Relaxed surfaces of SnTl3Pt2 (Pn-3m)

Miller indices refer to the conventional cell with roughly a = 6.6 Å. A slab's termination, or an adsorbate's site, needn't be the most stable one. Unless it was free, the lattice is the bulk crystal's, which may come from another functional.

A (111) slab with C added as an adsorbate (1 C, 12 Pt, 6 Sn and 18 Tl atoms), relaxed in r2SCAN with the first 20 atoms held:
37
Lattice="9.3323 0 0 4.6661 8.082 0 0 0 23.9247" pbc="T T F"
Tl 9.332 2.673 5.753
Tl 6.981 6.745 5.753
Tl 11.683 6.745 5.753
Sn 4.666 2.694 6.054
Pt 4.666 0.014 6.891
Pt 2.345 4.034 6.891
Pt 6.987 4.034 6.891
Pt 0 0 7.168
Tl 2.345 1.354 7.833
Tl 6.987 1.354 7.833
Tl 4.666 5.374 7.833
Sn 9.332 5.388 7.767
Tl 7.03 4.059 9.743
Tl 11.634 4.059 9.743
Tl 9.332 8.046 9.743
Sn 0 0 9.865
Pt 2.333 1.347 10.712
Pt 6.999 1.347 10.712
Pt 4.666 5.388 10.712
Pt 9.332 5.388 10.712
Sn 4.618 2.618 11.541
Tl 11.728 6.776 11.604
Tl 9.33 2.68 11.711
Tl 6.962 6.779 11.766
Sn 9.496 5.553 13.404
Tl 4.575 5.125 13.558
Tl 6.94 1.317 13.678
Tl 1.899 1.249 13.927
Pt 4.379 2.39 14.195
Pt 11.688 6.683 14.47
Pt 8.911 3.111 14.554
Pt 6.994 6.271 14.636
C 7.843 4.609 14.981
Sn 4.642 7.632 15.508
Tl 9.241 7.949 15.728
Tl 11.457 4.066 15.826
Tl 5.958 3.482 16.394

A (111) slab with C added as an adsorbate (1 C, 12 Pt, 6 Sn and 18 Tl atoms), relaxed in r2SCAN with the first 20 atoms held:
37
Lattice="9.3323 0 0 4.6661 8.082 0 0 0 23.9247" pbc="T T F"
Tl 9.332 2.673 5.753
Tl 6.981 6.745 5.753
Tl 11.683 6.745 5.753
Sn 4.666 2.694 6.054
Pt 4.666 0.014 6.891
Pt 2.345 4.034 6.891
Pt 6.987 4.034 6.891
Pt 0 0 7.168
Tl 2.345 1.354 7.833
Tl 6.987 1.354 7.833
Tl 4.666 5.374 7.833
Sn 9.332 5.388 7.767
Tl 7.03 4.059 9.743
Tl 11.634 4.059 9.743
Tl 9.332 8.046 9.743
Sn 0 0 9.865
Pt 2.333 1.347 10.712
Pt 6.999 1.347 10.712
Pt 4.666 5.388 10.712
Pt 9.332 5.388 10.712
Sn 4.607 2.66 11.54
Tl 11.726 6.77 11.597
Tl 9.325 2.674 11.728
Tl 6.978 6.738 11.728
Sn 9.523 5.498 13.419
Tl 6.848 1.364 13.617
Tl 4.605 5.248 13.617
Tl 2.019 1.166 13.782
Pt 4.359 2.517 14.209
Pt 11.677 6.742 14.456
Pt 8.926 3.005 14.603
Pt 7.065 6.227 14.603
C 7.883 4.551 14.978
Sn 13.872 8.009 15.414
Tl 11.51 4.018 15.741
Tl 9.235 7.959 15.741
Tl 6.015 3.473 16.42

A (111) slab with C added as an adsorbate (1 C, 12 Pt, 6 Sn and 18 Tl atoms), relaxed in r2SCAN with the first 20 atoms held:
37
Lattice="9.3323 0 0 4.6661 8.082 0 0 0 23.9247" pbc="T T F"
Tl 9.332 2.673 5.753
Tl 6.981 6.745 5.753
Tl 11.683 6.745 5.753
Sn 4.666 2.694 6.054
Pt 4.666 0.014 6.891
Pt 2.345 4.034 6.891
Pt 6.987 4.034 6.891
Pt 0 0 7.168
Tl 2.345 1.354 7.833
Tl 6.987 1.354 7.833
Tl 4.666 5.374 7.833
Sn 9.332 5.388 7.767
Tl 7.03 4.059 9.743
Tl 11.634 4.059 9.743
Tl 9.332 8.046 9.743
Sn 0 0 9.865
Pt 2.333 1.347 10.712
Pt 6.999 1.347 10.712
Pt 4.666 5.388 10.712
Pt 9.332 5.388 10.712
Sn 4.688 2.706 11.564
Tl 9.335 2.724 11.65
Tl 7.026 6.722 11.65
Tl 11.627 6.713 11.651
Tl 2.367 1.367 13.488
Tl 7.117 1.374 13.62
Sn 9.181 5.3 13.592
Tl 4.748 5.476 13.62
Pt 4.709 2.719 14.262
Pt 11.363 6.56 14.519
Pt 9.379 2.753 14.567
Pt 7.074 6.746 14.567
C 12.932 7.466 14.956
Tl 4.605 0.132 15.695
Tl 2.416 3.922 15.695
Tl 6.972 4.025 15.709
Sn 0.593 0.342 15.815

A (111) slab (12 Pt, 6 Sn and 18 Tl atoms), relaxed in r2SCAN with the first 20 atoms held:
36
Lattice="9.3323 0 0 4.6661 8.082 0 0 0 23.9247" pbc="T T F"
Tl 9.332 2.673 5.753
Tl 6.981 6.745 5.753
Tl 11.683 6.745 5.753
Sn 4.666 2.694 6.054
Pt 4.666 0.014 6.891
Pt 2.345 4.034 6.891
Pt 6.987 4.034 6.891
Pt 0 0 7.168
Tl 2.345 1.354 7.833
Tl 6.987 1.354 7.833
Tl 4.666 5.374 7.833
Sn 9.332 5.388 7.767
Tl 7.03 4.059 9.743
Tl 11.634 4.059 9.743
Tl 9.332 8.046 9.743
Sn 0 0 9.865
Pt 2.333 1.347 10.712
Pt 6.999 1.347 10.712
Pt 4.666 5.388 10.712
Pt 9.332 5.388 10.712
Sn 4.664 2.693 11.544
Tl 9.331 2.732 11.667
Tl 7.031 6.715 11.667
Tl 11.632 6.715 11.664
Tl 2.315 1.339 13.567
Tl 6.998 1.339 13.566
Tl 4.659 5.393 13.569
Sn 9.32 5.384 13.645
Pt 4.655 2.69 14.243
Pt 9.32 2.679 14.522
Pt 6.978 6.739 14.52
Pt 11.667 6.736 14.519
Sn 13.988 8.08 15.298
Tl 4.656 0.017 15.62
Tl 2.34 4.025 15.621
Tl 6.965 4.02 15.632

A (111) slab with CH3 added as an adsorbate (1 C, 3 H, 12 Pt, 6 Sn and 18 Tl atoms), relaxed in r2SCAN with the first 20 atoms held:
40
Lattice="9.3323 0 0 4.6661 8.082 0 0 0 23.9247" pbc="T T F"
Tl 9.332 2.673 5.753
Tl 6.981 6.745 5.753
Tl 11.683 6.745 5.753
Sn 4.666 2.694 6.054
Pt 4.666 0.014 6.891
Pt 2.345 4.034 6.891
Pt 6.987 4.034 6.891
Pt 0 0 7.168
Tl 2.345 1.354 7.833
Tl 6.987 1.354 7.833
Tl 4.666 5.374 7.833
Sn 9.332 5.388 7.767
Tl 7.03 4.059 9.743
Tl 11.634 4.059 9.743
Tl 9.332 8.046 9.743
Sn 0 0 9.865
Pt 2.333 1.347 10.712
Pt 6.999 1.347 10.712
Pt 4.666 5.388 10.712
Pt 9.332 5.388 10.712
Sn 4.667 2.694 11.54
Tl 9.332 2.727 11.645
Tl 7.028 6.718 11.645
Tl 11.636 6.718 11.643
Tl 2.321 1.34 13.584
Tl 7.012 1.339 13.585
Tl 4.666 5.403 13.585
Sn 9.331 5.387 13.617
Pt 4.667 2.694 14.242
Pt 9.332 2.69 14.481
Pt 6.996 6.737 14.481
Pt 11.667 6.736 14.477
Sn 0 0 15.356
Tl 6.999 4.041 15.595
Tl 11.665 4.042 15.595
Tl 9.333 8.081 15.595
C 13.988 8.076 17.541
H 0.878 0.507 17.906
H 8.427 0.507 17.891
H 4.652 7.045 17.891

A (111) slab with CH3 added as an adsorbate (1 C, 3 H, 12 Pt, 6 Sn and 18 Tl atoms), relaxed in r2SCAN with the first 20 atoms held:
40
Lattice="9.3323 0 0 4.6661 8.082 0 0 0 23.9247" pbc="T T F"
Tl 9.332 2.673 5.753
Tl 6.981 6.745 5.753
Tl 11.683 6.745 5.753
Sn 4.666 2.694 6.054
Pt 4.666 0.014 6.891
Pt 2.345 4.034 6.891
Pt 6.987 4.034 6.891
Pt 0 0 7.168
Tl 2.345 1.354 7.833
Tl 6.987 1.354 7.833
Tl 4.666 5.374 7.833
Sn 9.332 5.388 7.767
Tl 7.03 4.059 9.743
Tl 11.634 4.059 9.743
Tl 9.332 8.046 9.743
Sn 0 0 9.865
Pt 2.333 1.347 10.712
Pt 6.999 1.347 10.712
Pt 4.666 5.388 10.712
Pt 9.332 5.388 10.712
Sn 4.667 2.694 11.613
Tl 9.332 2.687 11.66
Tl 6.993 6.739 11.663
Tl 11.671 6.738 11.66
Sn 9.332 5.387 13.452
Tl 2.416 1.401 13.641
Tl 6.913 1.394 13.637
Tl 4.659 5.289 13.641
Pt 9.329 2.646 14.488
Pt 6.951 6.762 14.489
Pt 11.704 6.759 14.488
Pt 4.668 2.693 14.563
Sn 9.329 0.001 15.252
Tl 7.277 4.205 15.746
Tl 11.359 4.216 15.771
Tl 9.327 7.753 15.752
C 4.653 2.698 16.687
H 3.768 2.19 17.083
H 5.531 2.191 17.097
H 4.65 3.718 17.085
